Relaxed surfaces of Zr4GaSn3Te2Se2 (Pm)

Miller indices refer to the conventional cell with roughly a = 7.2 Å, b = 3.9 Å, c = 9.7 Å, beta = 90.1°. A slab's termination, or an adsorbate's site, needn't be the most stable one. Unless it was free, the lattice is the bulk crystal's, which may come from another functional.

A (10-2) slab (6 Ga, 12 Se, 18 Sn, 12 Te and 24 Zr atoms), relaxed in r2SCAN with the first 28 atoms held:
72
Lattice="7.8224 0 0 0 17.5361 0 0 0 26.6129" pbc="T T F"
Se 1.956 14.73 11.111
Se 5.867 14.73 11.111
Ga 0 12.324 11.501
Ga 3.911 12.324 11.501
Sn 1.956 10.563 11.776
Sn 5.867 10.563 11.776
Se 0 7.979 12.229
Se 3.911 7.979 12.229
Te 0 3.884 12.646
Te 3.911 3.884 12.646
Sn 0 0.07 12.827
Sn 3.911 0.07 12.827
Zr 0 14.569 13.237
Zr 3.911 14.569 13.237
Zr 1.956 6.167 13.342
Zr 5.867 6.167 13.342
Zr 0 10.483 13.994
Zr 3.911 10.483 13.994
Zr 1.956 2 14.065
Zr 5.867 2 14.065
Sn 1.956 16.506 14.504
Sn 5.867 16.506 14.504
Te 1.956 12.724 14.695
Te 5.867 12.724 14.695
Se 1.956 8.581 15.112
Se 5.867 8.581 15.112
Ga 0 6.175 15.502
Ga 3.911 6.175 15.502
Sn 5.881 16.697 7.358
Sn 3.267 0.87 7.521
Ga 0.315 0.82 7.745
Ga 5.855 2.106 7.701
Se 3.907 14.028 8.349
Se 7.815 14.034 8.338
Sn 3.948 6.127 8.475
Sn 7.789 6.135 8.473
Te 0.001 10.095 8.534
Te 3.908 10.093 8.535
Zr 1.952 12.379 9.367
Zr 5.866 12.39 9.354
Zr 3.969 3.18 9.54
Zr 7.769 3.192 9.508
Zr 4.04 16.392 9.907
Zr 7.685 16.373 9.924
Zr 1.96 8.23 10.004
Zr 5.865 8.232 10.001
Sn 1.955 5.24 10.338
Te 1.953 1.055 10.371
Sn 5.871 5.259 10.415
Te 5.866 1.211 10.735
Sn 1.955 4.477 15.744
Sn 5.867 4.477 15.741
Se 3.916 2.031 16.017
Se 7.82 2.031 16.017
Zr 1.955 14.622 16.771
Zr 5.873 14.628 16.768
Zr 1.957 0.619 17.233
Zr 3.914 8.446 17.19
Zr 7.818 8.45 17.189
Sn 3.927 12.017 17.219
Sn 7.808 12.009 17.211
Zr 5.868 0.628 17.254
Zr 0 4.43 17.953
Zr 3.911 4.431 17.953
Te 0.003 16.198 18.312
Te 3.913 16.196 18.308
Sn 1.958 10.422 18.67
Sn 5.867 10.4 18.707
Te 1.955 6.634 18.777
Te 5.867 6.634 18.776
Se 1.956 2.693 18.974
Se 5.867 2.7 18.987

A (10-2) slab (6 Ga, 12 Se, 18 Sn, 12 Te and 24 Zr atoms), relaxed in r2SCAN with the first 38 atoms held:
72
Lattice="7.8224 0 0 0 17.5361 0 0 0 26.6129" pbc="T T F"
Sn 5.881 16.697 6.108
Sn 3.267 0.87 6.271
Ga 0.315 0.82 6.495
Ga 5.855 2.106 6.451
Se 3.907 14.028 7.099
Se 7.815 14.034 7.088
Sn 3.948 6.127 7.225
Sn 7.789 6.135 7.223
Te 0.001 10.095 7.284
Te 3.908 10.093 7.285
Zr 1.952 12.379 8.117
Zr 5.866 12.39 8.104
Zr 3.969 3.18 8.29
Zr 7.769 3.192 8.258
Zr 4.04 16.392 8.657
Zr 7.685 16.373 8.674
Zr 1.96 8.23 8.754
Zr 5.865 8.232 8.751
Te 1.953 1.055 9.121
Sn 1.955 5.24 9.088
Sn 5.871 5.259 9.165
Te 5.866 1.211 9.485
Se 1.956 14.73 9.861
Se 5.867 14.73 9.861
Ga 0 12.324 10.251
Ga 3.911 12.324 10.251
Sn 1.956 10.563 10.526
Sn 5.867 10.563 10.526
Se 0 7.979 10.979
Se 3.911 7.979 10.979
Te 0 3.884 11.396
Te 3.911 3.884 11.396
Sn 0 0.07 11.577
Sn 3.911 0.07 11.577
Zr 0 14.569 11.987
Zr 3.911 14.569 11.987
Zr 1.956 6.167 12.092
Zr 5.867 6.167 12.092
Zr 0 10.484 12.775
Zr 3.911 10.485 12.774
Zr 1.953 2.038 12.904
Zr 5.86 2.061 12.854
Te 1.955 12.707 13.328
Te 5.868 12.711 13.316
Sn 1.95 16.497 13.498
Sn 5.857 16.529 13.483
Se 1.956 8.709 13.925
Se 5.866 8.708 13.926
Ga -0.001 6.341 14.25
Ga 3.909 6.339 14.25
Sn 1.953 4.589 14.529
Sn 5.866 4.588 14.525
Se 3.922 2.102 14.842
Se 7.807 2.099 14.839
Zr 5.872 14.5 15.544
Zr 1.954 14.476 15.57
Sn 7.798 11.949 15.869
Sn 3.937 11.956 15.876
Zr 3.913 8.596 15.991
Zr 7.819 8.601 15.991
Zr 1.953 0.654 16.075
Zr 5.865 0.66 16.098
Zr 3.911 4.529 16.732
Zr 7.82 4.529 16.732
Te 0 16.167 17.073
Te 3.91 16.166 17.069
Te 1.954 6.746 17.543
Te 5.866 6.746 17.541
Sn 1.957 10.577 17.529
Sn 5.868 10.537 17.58
Se 1.954 2.787 17.753
Se 5.865 2.794 17.769

A (10-2) slab (6 Ga, 12 Se, 18 Sn, 12 Te and 24 Zr atoms), relaxed in r2SCAN with the first 36 atoms held:
72
Lattice="7.8224 0 0 0 17.5361 0 0 0 26.6129" pbc="T T F"
Se 1.956 2.693 6.389
Se 5.867 2.7 6.376
Te 1.955 6.634 6.586
Te 5.867 6.634 6.587
Sn 1.958 10.422 6.693
Sn 5.867 10.4 6.656
Te 0.003 16.198 7.051
Te 3.913 16.196 7.055
Zr 0 4.43 7.41
Zr 3.911 4.431 7.41
Zr 1.957 0.619 8.13
Zr 5.868 0.628 8.109
Sn 3.927 12.017 8.143
Zr 3.914 8.446 8.173
Zr 7.818 8.45 8.174
Sn 7.808 12.009 8.152
Zr 1.955 14.622 8.592
Zr 5.873 14.628 8.595
Se 3.916 2.031 9.346
Se 7.82 2.031 9.346
Sn 1.955 4.477 9.619
Sn 5.867 4.477 9.622
Ga 0 6.175 9.861
Ga 3.911 6.175 9.861
Se 1.956 8.581 10.251
Se 5.867 8.581 10.251
Te 1.956 12.724 10.668
Te 5.867 12.724 10.668
Sn 1.956 16.506 10.859
Sn 5.867 16.506 10.859
Zr 1.956 2 11.298
Zr 5.867 2 11.298
Zr 0 10.483 11.369
Zr 3.911 10.483 11.369
Zr 1.956 6.167 12.021
Zr 5.867 6.167 12.021
Zr 0.007 14.521 12.102
Zr 3.906 14.525 12.114
Sn 0.066 0.012 12.631
Sn 3.862 0.01 12.626
Te 0.023 3.842 12.84
Te 3.889 3.845 12.838
Se 0 7.96 13.209
Se 3.909 7.96 13.207
Sn 1.954 10.479 13.576
Sn 5.868 10.495 13.573
Ga 0.012 12.242 13.771
Ga 3.898 12.236 13.772
Se 5.868 14.566 14.132
Se 1.953 14.608 14.214
Te 5.867 1.153 14.666
Sn 5.867 5.22 14.983
Sn 1.955 5.199 15.091
Te 1.958 0.95 15.165
Zr 1.959 8.181 15.393
Zr 5.865 8.188 15.39
Zr 4.081 16.269 15.449
Zr 7.646 16.253 15.432
Zr 3.976 3.131 15.888
Zr 7.756 3.145 15.91
Zr 1.952 12.286 15.953
Zr 5.867 12.299 15.959
Te 0 10.046 16.841
Te 3.909 10.046 16.842
Sn 3.96 6.085 16.942
Sn 7.773 6.092 16.94
Se 3.912 13.94 16.971
Se 7.813 13.94 16.982
Ga 0.311 0.695 17.68
Ga 5.863 2.007 17.692
Sn 3.31 0.738 17.938
Sn 5.891 16.559 18.027

A (10-2) slab with F added as an adsorbate (1 F, 6 Ga, 12 Se, 18 Sn, 12 Te and 24 Zr atoms), relaxed in r2SCAN with the first 36 atoms held:
73
Lattice="7.8224 0 0 0 17.5361 0 0 0 26.6129" pbc="T T F"
Se 1.956 2.693 6.389
Se 5.867 2.7 6.376
Te 1.955 6.634 6.586
Te 5.867 6.634 6.587
Sn 1.958 10.422 6.693
Sn 5.867 10.4 6.656
Te 0.003 16.198 7.051
Te 3.913 16.196 7.055
Zr 0 4.43 7.41
Zr 3.911 4.431 7.41
Zr 1.957 0.619 8.13
Zr 5.868 0.628 8.109
Sn 3.927 12.017 8.143
Zr 3.914 8.446 8.173
Zr 7.818 8.45 8.174
Sn 7.808 12.009 8.152
Zr 1.955 14.622 8.592
Zr 5.873 14.628 8.595
Se 3.916 2.031 9.346
Se 7.82 2.031 9.346
Sn 1.955 4.477 9.619
Sn 5.867 4.477 9.622
Ga 0 6.175 9.861
Ga 3.911 6.175 9.861
Se 1.956 8.581 10.251
Se 5.867 8.581 10.251
Te 1.956 12.724 10.668
Te 5.867 12.724 10.668
Sn 1.956 16.506 10.859
Sn 5.867 16.506 10.859
Zr 1.956 2 11.298
Zr 5.867 2 11.298
Zr 0 10.483 11.369
Zr 3.911 10.483 11.369
Zr 1.956 6.167 12.021
Zr 5.867 6.167 12.021
Zr 0.014 14.509 12.082
Zr 3.902 14.514 12.093
Sn 0.051 0.012 12.657
Sn 3.877 0.01 12.653
Te 0.019 3.828 12.877
Te 3.891 3.83 12.875
Se 3.917 7.975 13.184
Se 7.812 7.973 13.187
Sn 1.956 10.489 13.556
Sn 5.869 10.47 13.56
Ga 0.006 12.224 13.77
Ga 3.908 12.221 13.771
Se 5.873 14.498 14.082
Se 1.955 14.541 14.195
Te 5.873 1.141 14.902
Sn 1.952 5.307 14.96
Sn 5.85 5.144 15.052
Te 1.966 0.751 15.299
Zr 1.955 8.222 15.363
Zr 5.86 8.152 15.366
Zr 4.11 16.123 15.413
Zr 7.627 16.109 15.391
Zr 1.958 12.225 15.952
Zr 5.87 12.228 15.95
Zr 0.142 3.209 16.084
Zr 3.738 3.184 16.078
Te 3.917 10.04 16.849
Te 7.818 10.04 16.849
Sn 3.909 6.169 16.894
Sn 7.805 6.175 16.885
Se 3.932 13.878 17.01
Se 7.808 13.882 17.018
F 1.934 3.262 17.301
Ga 0.221 0.501 17.649
Ga 5.827 2.183 17.734
Sn 3.373 0.41 17.975
Sn 5.899 16.19 17.991

A (10-2) slab with F added as an adsorbate (1 F, 6 Ga, 12 Se, 18 Sn, 12 Te and 24 Zr atoms), relaxed in r2SCAN with the first 38 atoms held:
73
Lattice="7.8224 0 0 0 17.5361 0 0 0 26.6129" pbc="T T F"
Sn 5.881 16.697 6.108
Sn 3.267 0.87 6.271
Ga 0.315 0.82 6.495
Ga 5.855 2.106 6.451
Se 3.907 14.028 7.099
Se 7.815 14.034 7.088
Sn 3.948 6.127 7.225
Sn 7.789 6.135 7.223
Te 0.001 10.095 7.284
Te 3.908 10.093 7.285
Zr 1.952 12.379 8.117
Zr 5.866 12.39 8.104
Zr 3.969 3.18 8.29
Zr 7.769 3.192 8.258
Zr 4.04 16.392 8.657
Zr 7.685 16.373 8.674
Zr 1.96 8.23 8.754
Zr 5.865 8.232 8.751
Te 1.953 1.055 9.121
Sn 1.955 5.24 9.088
Sn 5.871 5.259 9.165
Te 5.866 1.211 9.485
Se 1.956 14.73 9.861
Se 5.867 14.73 9.861
Ga 0 12.324 10.251
Ga 3.911 12.324 10.251
Sn 1.956 10.563 10.526
Sn 5.867 10.563 10.526
Se 0 7.979 10.979
Se 3.911 7.979 10.979
Te 0 3.884 11.396
Te 3.911 3.884 11.396
Sn 0 0.07 11.577
Sn 3.911 0.07 11.577
Zr 0 14.569 11.987
Zr 3.911 14.569 11.987
Zr 1.956 6.167 12.092
Zr 5.867 6.167 12.092
Zr 0.015 10.518 12.772
Zr 3.896 10.518 12.771
Zr 1.953 2.027 12.9
Zr 5.86 2.069 12.877
Te 1.955 12.73 13.297
Te 5.868 12.73 13.285
Sn 1.952 16.47 13.454
Sn 5.857 16.517 13.478
Se 5.866 8.724 13.803
Se 1.954 8.821 13.968
Ga 0.033 6.391 14.343
Ga 3.876 6.39 14.343
Sn 1.953 4.581 14.509
Sn 5.866 4.618 14.593
Se 3.918 2.074 14.857
Se 7.812 2.072 14.856
Zr 1.954 14.478 15.542
Zr 5.87 14.455 15.539
Sn 3.92 11.938 15.822
Sn 7.813 11.939 15.824
Zr 4.079 8.796 15.938
Zr 7.652 8.798 15.939
Zr 1.954 0.507 16.009
Zr 5.864 0.598 16.079
Zr 0.119 4.326 16.788
Zr 3.788 4.325 16.788
Te 3.926 16.097 17.073
Te 7.806 16.101 17.073
F 1.953 5.318 17.539
Te 5.868 6.715 17.464
Sn 5.866 10.715 17.615
Se 1.954 2.441 17.803
Se 5.865 2.732 17.783
Te 1.955 8.401 17.903
Sn 1.955 11.286 17.993

A (10-2) slab with F added as an adsorbate (1 F, 6 Ga, 12 Se, 18 Sn, 12 Te and 24 Zr atoms), relaxed in r2SCAN with the first 36 atoms held:
73
Lattice="7.8224 0 0 0 17.5361 0 0 0 26.6129" pbc="T T F"
Se 1.956 2.693 6.389
Se 5.867 2.7 6.376
Te 1.955 6.634 6.586
Te 5.867 6.634 6.587
Sn 1.958 10.422 6.693
Sn 5.867 10.4 6.656
Te 0.003 16.198 7.051
Te 3.913 16.196 7.055
Zr 0 4.43 7.41
Zr 3.911 4.431 7.41
Zr 1.957 0.619 8.13
Zr 5.868 0.628 8.109
Sn 3.927 12.017 8.143
Zr 3.914 8.446 8.173
Zr 7.818 8.45 8.174
Sn 7.808 12.009 8.152
Zr 1.955 14.622 8.592
Zr 5.873 14.628 8.595
Se 3.916 2.031 9.346
Se 7.82 2.031 9.346
Sn 1.955 4.477 9.619
Sn 5.867 4.477 9.622
Ga 0 6.175 9.861
Ga 3.911 6.175 9.861
Se 1.956 8.581 10.251
Se 5.867 8.581 10.251
Te 1.956 12.724 10.668
Te 5.867 12.724 10.668
Sn 1.956 16.506 10.859
Sn 5.867 16.506 10.859
Zr 1.956 2 11.298
Zr 5.867 2 11.298
Zr 0 10.483 11.369
Zr 3.911 10.483 11.369
Zr 1.956 6.167 12.021
Zr 5.867 6.167 12.021
Zr 0.012 14.525 12.114
Zr 3.901 14.526 12.118
Sn 0.08 0.027 12.705
Sn 3.835 0.019 12.676
Te 0.044 3.824 12.864
Te 3.86 3.815 12.863
Se 3.91 7.988 13.187
Se 7.806 7.972 13.2
Sn 1.958 10.487 13.545
Sn 5.869 10.474 13.555
Ga 0.008 12.219 13.762
Ga 3.909 12.215 13.769
Se 5.875 14.488 14.064
Se 1.962 14.526 14.184
Te 5.852 1.15 14.766
Sn 5.819 5.199 14.932
Sn 1.953 5.366 15.01
Zr 5.846 8.169 15.366
Zr 1.938 8.265 15.377
Zr 4.171 16.123 15.434
Zr 7.551 16.122 15.419
Te 1.987 0.497 15.71
Zr 0.272 3.157 15.932
Zr 1.968 12.226 15.938
Zr 5.875 12.244 15.944
Zr 3.578 3.139 16.016
Sn 3.963 6.223 16.925
Sn 7.704 6.169 16.916
Te 3.911 10.041 16.852
Te 7.816 10.037 16.854
Se 0.028 13.855 16.961
Se 3.928 13.857 16.992
F 1.872 3.237 17.33
Ga 6.766 1.24 17.545
Ga 5.811 3.823 17.458
Sn 3.882 0.788 18.11
Sn 5.863 16.232 18.076

A (10-2) slab (6 Ga, 12 Se, 18 Sn, 12 Te and 24 Zr atoms), relaxed in r2SCAN with the first 36 atoms held:
72
Lattice="7.8224 0 0 0 17.5361 0 0 0 26.6129" pbc="T T F"
Se 1.956 2.693 6.389
Se 5.867 2.7 6.376
Te 1.955 6.634 6.586
Te 5.867 6.634 6.587
Sn 1.958 10.422 6.693
Sn 5.867 10.4 6.656
Te 0.003 16.198 7.051
Te 3.913 16.196 7.055
Zr 0 4.43 7.41
Zr 3.911 4.431 7.41
Zr 1.957 0.619 8.13
Zr 5.868 0.628 8.109
Sn 3.927 12.017 8.143
Zr 3.914 8.446 8.173
Zr 7.818 8.45 8.174
Sn 7.808 12.009 8.152
Zr 1.955 14.622 8.592
Zr 5.873 14.628 8.595
Se 3.916 2.031 9.346
Se 7.82 2.031 9.346
Sn 1.955 4.477 9.619
Sn 5.867 4.477 9.622
Ga 0 6.175 9.861
Ga 3.911 6.175 9.861
Se 1.956 8.581 10.251
Se 5.867 8.581 10.251
Te 1.956 12.724 10.668
Te 5.867 12.724 10.668
Sn 1.956 16.506 10.859
Sn 5.867 16.506 10.859
Zr 1.956 2 11.298
Zr 5.867 2 11.298
Zr 0 10.483 11.369
Zr 3.911 10.483 11.369
Zr 1.956 6.167 12.021
Zr 5.867 6.167 12.021
Zr 3.9 14.526 12.107
Zr 7.821 14.529 12.11
Sn 0.12 0.03 12.7
Sn 3.799 0.03 12.695
Te 0.053 3.813 12.834
Te 3.86 3.791 12.829
Se 0.007 7.967 13.213
Se 3.908 7.983 13.201
Sn 1.955 10.479 13.568
Sn 5.868 10.518 13.555
Ga 0.021 12.246 13.764
Ga 3.892 12.243 13.761
Se 5.846 14.546 14.086
Se 1.957 14.582 14.19
Te 5.876 1.176 14.655
Sn 5.829 5.304 14.902
Sn 1.997 5.22 15.207
Zr 1.964 8.209 15.398
Zr 5.871 8.247 15.381
Zr 7.568 16.183 15.413
Zr 4.163 16.273 15.465
Te 1.925 0.743 15.82
Zr 7.782 3.166 15.838
Zr 3.966 3.097 15.868
Zr 1.959 12.278 15.938
Zr 5.865 12.295 15.94
Te 0.007 10.067 16.849
Te 3.909 10.074 16.847
Sn 7.718 6.228 16.922
Sn 4.021 6.294 16.978
Se 0.008 13.918 16.972
Se 3.909 13.92 16.958
Ga 7.142 1.059 17.479
Ga 5.846 4.211 17.591
Sn 4.182 1.025 17.914
Sn 5.894 16.224 18.154
